Relaxed structures: Cu2In4BiSbTe4

In Cu2In4BiSbTe4, every Bi atom was replaced by P or As. Each began in the structure of Cu2In4BiSbTe4, and the atoms and the lattice relaxed within its symmetry.

Cu2In4BiSbTe4 (C222), relaxed in r2SCAN (our DFT code):
{"group": "C222", "cell": {"a": 6.407, "b": 19.002, "c": 6.408}, "sites": [["Bi", "2a", 0, 0, 0], ["Cu", "4k", 0.25, 0.25, 0.7509], ["In", "8l", 0.2465, 0.4096, 0.2537], ["Sb", "2c", 0, 0.5, 0.5], ["Te", "4g", 0, 0.3188, 0], ["Te", "4h", 0, 0.1816, 0.5]]}

Cu2In4BiSbTe4 (C222), relaxed in PBEsol (our DFT code):
{"group": "C222", "cell": {"a": 6.358, "b": 18.848, "c": 6.359}, "sites": [["Bi", "2c", 0, 0.5, 0.5], ["Cu", "4k", 0.25, 0.25, 0.7491], ["In", "8l", 0.2464, 0.091, 0.2462], ["Sb", "2a", 0, 0, 0], ["Te", "4g", 0, 0.317, 0], ["Te", "4h", 0, 0.1827, 0.5]]}

Cu2In4BiSbTe4 (C222), relaxed in r2SCAN+SOC (our DFT code):
{"group": "C222", "cell": {"a": 6.407, "b": 19.023, "c": 6.408}, "sites": [["Bi", "2a", 0, 0, 0], ["Cu", "4k", 0.25, 0.25, 0.7509], ["In", "8l", 0.2464, 0.4096, 0.2537], ["Sb", "2c", 0, 0.5, 0.5], ["Te", "4g", 0, 0.3187, 0], ["Te", "4h", 0, 0.1816, 0.5]]}

Cu2In4BiSbTe4 (C222), relaxed in mBEEF (VASP):
{"group": "C222", "cell": {"a": 6.385, "b": 19.05, "c": 6.384}, "sites": [["Bi", "2c", 0, 0.5, 0.5], ["Cu", "4k", 0.25, 0.25, 0.7499], ["In", "8l", 0.2468, 0.0901, 0.2466], ["Sb", "2a", 0, 0, 0], ["Te", "4g", 0, 0.3184, 0], ["Te", "4h", 0, 0.1813, 0.5]]}

Cu2In4BiSbTe4 (C222), relaxed in r2SCAN0 (our DFT code):
{"group": "C222", "cell": {"a": 6.373, "b": 18.894, "c": 6.372}, "sites": [["Bi", "2c", 0, 0.5, 0.5], ["Cu", "4k", 0.25, 0.25, 0.7489], ["In", "8l", 0.2466, 0.0894, 0.2464], ["Sb", "2a", 0, 0, 0], ["Te", "4g", 0, 0.3208, 0], ["Te", "4h", 0, 0.1788, 0.5]]}

Cu2In4BiSbTe4 (C222), relaxed in HSE06 (our DFT code):
{"group": "C222", "cell": {"a": 6.413, "b": 18.993, "c": 6.413}, "sites": [["Bi", "2c", 0, 0.5, 0.5], ["Cu", "4k", 0.25, 0.25, 0.7489], ["In", "8l", 0.2466, 0.0896, 0.2464], ["Sb", "2a", 0, 0, 0], ["Te", "4g", 0, 0.3204, 0], ["Te", "4h", 0, 0.1793, 0.5]]}

Cu2In4BiSbTe4 (C222), relaxed in LDA (CP2K):
{"group": "C222", "cell": {"a": 6.314, "b": 18.754, "c": 6.314}, "sites": [["Bi", "2c", 0, 0.5, 0.5], ["Cu", "4k", 0.25, 0.25, 0.7491], ["In", "8l", 0.2466, 0.0901, 0.2465], ["Sb", "2a", 0, 0, 0], ["Te", "4g", 0, 0.3178, 0], ["Te", "4h", 0, 0.1818, 0.5]]}

Cu2In4SbPTe4 (C222), relaxed in PBEsol (our DFT code):
{"group": "C222", "cell": {"a": 6.203, "b": 18.491, "c": 6.203}, "sites": [["Cu", "4k", 0.25, 0.25, 0.7541], ["In", "8l", 0.2355, 0.4169, 0.2655], ["P", "2c", 0, 0.5, 0.5], ["Sb", "2a", 0, 0, 0], ["Te", "4g", 0, 0.3222, 0], ["Te", "4h", 0, 0.1796, 0.5]]}

Cu2In4SbPTe4 (C222), relaxed in r2SCAN+SOC (our DFT code):
{"group": "C222", "cell": {"a": 6.246, "b": 18.647, "c": 6.242}, "sites": [["Cu", "4k", 0.25, 0.25, 0.7542], ["In", "8l", 0.2356, 0.4173, 0.2653], ["P", "2c", 0, 0.5, 0.5], ["Sb", "2a", 0, 0, 0], ["Te", "4g", 0, 0.3235, 0], ["Te", "4h", 0, 0.1781, 0.5]]}

Cu2In4SbPTe4 (C222), relaxed in r2SCAN0 (our DFT code):
{"group": "C222", "cell": {"a": 6.218, "b": 18.584, "c": 6.215}, "sites": [["Cu", "4k", 0.25, 0.25, 0.7549], ["In", "8l", 0.236, 0.4179, 0.265], ["P", "2c", 0, 0.5, 0.5], ["Sb", "2a", 0, 0, 0], ["Te", "4g", 0, 0.3256, 0], ["Te", "4h", 0, 0.1759, 0.5]]}

Cu2In4SbPTe4 (C222), relaxed in HSE06 (our DFT code):
{"group": "C222", "cell": {"a": 6.255, "b": 18.669, "c": 6.252}, "sites": [["Cu", "4k", 0.25, 0.25, 0.7547], ["In", "8l", 0.2359, 0.4178, 0.2651], ["P", "2c", 0, 0.5, 0.5], ["Sb", "2a", 0, 0, 0], ["Te", "4g", 0, 0.3252, 0], ["Te", "4h", 0, 0.1763, 0.5]]}

Cu2In4SbPTe4 (C222), relaxed in LDA (CP2K):
{"group": "C222", "cell": {"a": 6.166, "b": 18.425, "c": 6.164}, "sites": [["Cu", "4k", 0.25, 0.25, 0.754], ["In", "8l", 0.2359, 0.4173, 0.265], ["P", "2c", 0, 0.5, 0.5], ["Sb", "2a", 0, 0, 0], ["Te", "4g", 0, 0.3228, 0], ["Te", "4h", 0, 0.1789, 0.5]]}

Cu2In4SbAsTe4 (C222), relaxed in PBEsol (our DFT code):
{"group": "C222", "cell": {"a": 6.242, "b": 18.596, "c": 6.241}, "sites": [["As", "2c", 0, 0.5, 0.5], ["Cu", "4k", 0.25, 0.25, 0.7527], ["In", "8l", 0.2403, 0.4148, 0.2603], ["Sb", "2a", 0, 0, 0], ["Te", "4g", 0, 0.3208, 0], ["Te", "4h", 0, 0.1804, 0.5]]}

Cu2In4SbAsTe4 (C222), relaxed in r2SCAN+SOC (our DFT code):
{"group": "C222", "cell": {"a": 6.285, "b": 18.753, "c": 6.284}, "sites": [["As", "2c", 0, 0.5, 0.5], ["Cu", "4k", 0.25, 0.25, 0.7528], ["In", "8l", 0.2402, 0.4154, 0.2604], ["Sb", "2a", 0, 0, 0], ["Te", "4g", 0, 0.3222, 0], ["Te", "4h", 0, 0.1789, 0.5]]}

Cu2In4SbAsTe4 (C222), relaxed in mBEEF (VASP):
{"group": "C222", "cell": {"a": 6.24, "b": 18.796, "c": 6.289}, "sites": [["As", "2c", 0, 0.5, 0.5], ["Cu", "4k", 0.25, 0.25, 0.7502], ["In", "8l", 0.2405, 0.4152, 0.2593], ["Sb", "2a", 0, 0, 0], ["Te", "4g", 0, 0.3217, 0], ["Te", "4h", 0, 0.1789, 0.5]]}

Cu2In4SbAsTe4 (C222), relaxed in r2SCAN0 (our DFT code):
{"group": "C222", "cell": {"a": 6.256, "b": 18.673, "c": 6.254}, "sites": [["As", "2c", 0, 0.5, 0.5], ["Cu", "4k", 0.25, 0.25, 0.7533], ["In", "8l", 0.2405, 0.416, 0.2602], ["Sb", "2a", 0, 0, 0], ["Te", "4g", 0, 0.3244, 0], ["Te", "4h", 0, 0.1767, 0.5]]}

Cu2In4SbAsTe4 (C222), relaxed in HSE06 (our DFT code):
{"group": "C222", "cell": {"a": 6.295, "b": 18.768, "c": 6.293}, "sites": [["As", "2c", 0, 0.5, 0.5], ["Cu", "4k", 0.25, 0.25, 0.7532], ["In", "8l", 0.2406, 0.4158, 0.26], ["Sb", "2a", 0, 0, 0], ["Te", "4g", 0, 0.3239, 0], ["Te", "4h", 0, 0.1771, 0.5]]}

Cu2In4SbAsTe4 (C222), relaxed in LDA (CP2K):
{"group": "C222", "cell": {"a": 6.204, "b": 18.527, "c": 6.203}, "sites": [["As", "2c", 0, 0.5, 0.5], ["Cu", "4k", 0.25, 0.25, 0.7527], ["In", "8l", 0.2406, 0.4152, 0.26], ["Sb", "2a", 0, 0, 0], ["Te", "4g", 0, 0.3214, 0], ["Te", "4h", 0, 0.1797, 0.5]]}
